Cubic InCoF4 from first principles

InCoF4 was modelled from InTiF4 (P-43m; itself a randomly generated crystal) by replacing Ti by Co.

Method
PBEsol: plane-wave DFT (Quantum ESPRESSO), gave the structure
HSE06: hybrid DFT (VASP), at the PBEsol geometry
CHGNet 0.3.0: machine-learned potential, relaxed for itself
LAK: meta-GGA DFT (VASP), relaxed for itself

Computing times, on virtual CPUs of a shared server
Method | k-points | One run
PBEsol (Quantum ESPRESSO) | 7×7×7 | 2.4 min on 2 CPUs
LAK (VASP) | 7×7×7 | not given
HSE06 (VASP) | 4×4×4 | not given
CHGNet 0.3.0 | n/a | under 1 s on 1 CPU
One run is the wall time to compute the 6-atom cell from scratch, at fixed geometry with those k-points, plus any analysis of its bands, orbitals and charges, which differs between methods.

A machine-learned potential finds that this structure, once disturbed, distorts and gains at least 171 meV per atom. Bulk InCoF4 was computed with parallel spins. At its relaxed geometry under PBEsol, one antiparallel start ends within 15 meV per magnetic atom, so the true order is left open.

Structure
The crystal is cubic (P-43m). Its primitive cell in extended XYZ format, in Å:
6
Lattice="4.6624 0 0 0 4.6624 0 0 0 4.6624" pbc="T T T"
F 1.091 1.091 1.091
F 3.571 3.571 1.091
F 3.571 1.091 3.571
F 1.091 3.571 3.571
Co 0 0 0
In 2.331 2.331 2.331

Stability
At 0 K, CHGNet 0.3.0 finds it unstable, with imaginary vibration at the zone centre (down to 55i cm⁻¹).

Properties
Property | Method and value
Formation energy (eV/atom) | PBEsol gives −1.671, LAK gives −2.289
Spin moment per atom (μB) | PBEsol gives 0.40, HSE06 gives 0.34, LAK gives 0.38
Volume per atom (Å³) | PBEsol gives 16.89, CHGNet 0.3.0 gives 17.74, LAK gives 17.31

It has no band gap in PBEsol, and the states at the Fermi level are mainly Co d. Local-orbital LDA in the program CP2K has no result, as it didn't converge within the allowed steps.